Relaxed point defects in HoRh2P2 (P-3m1)

Each is one defect in a periodic cell, named by the atoms that it adds and removes. Nearby atoms may have rearranged, and its site needn't be the most stable one. Unless it was free, the lattice is the bulk crystal's, which may come from another functional.

One interstitial H atom (HHo8P16Rh16), relaxed in r2SCAN with the lattice free:
41
Lattice="3.9081 6.769 0 0 0 12.8303 0 -13.538 -12.8303" pbc="T T T"
Rh 1.956 -7.845 -8.773
Rh 3.889 -4.497 -8.773
P 0.068 -9.036 -8.229
P 1.956 -5.613 -8.17
Ho 3.905 -6.738 -6.453
Ho 1.956 -10.126 -6.43
P 1.956 -7.863 -4.701
P 3.905 -4.488 -4.701
Rh 3.905 -2.226 -4.155
Rh 1.956 -5.613 -4.139
Rh 0 -11.255 -2.34
Rh 1.956 -7.868 -2.34
Rh 0.004 -4.486 -2.34
Rh 1.956 -1.101 -2.312
P 0.009 -9.001 -1.78
P 1.956 -5.613 -1.786
P 1.956 1.163 -1.78
P 3.904 4.537 -1.78
Ho 0.005 -13.512 -0.032
Ho 1.956 -10.126 -0.04
Ho 1.956 -3.354 -0.032
Ho 3.908 0.026 -0.032
P 1.956 -7.863 1.7
P 0.008 -4.488 1.7
P 3.904 -4.488 1.7
P 1.956 -1.101 1.732
Rh 0.006 -9 2.264
Rh 1.956 -5.613 2.27
Rh 1.956 1.16 2.264
Rh 3.907 4.538 2.264
Rh 0.023 -4.497 4.058
Rh 1.956 -1.101 4.191
P 1.956 1.232 4.601
P 3.845 4.502 4.601
H 1.956 -1.101 5.893
Ho 0.007 -6.738 6.377
Ho 1.956 -3.363 6.377
P 0.007 -4.488 8.13
P 1.956 -1.101 8.194
Rh 0.007 -2.226 8.675
Rh 1.956 1.15 8.675
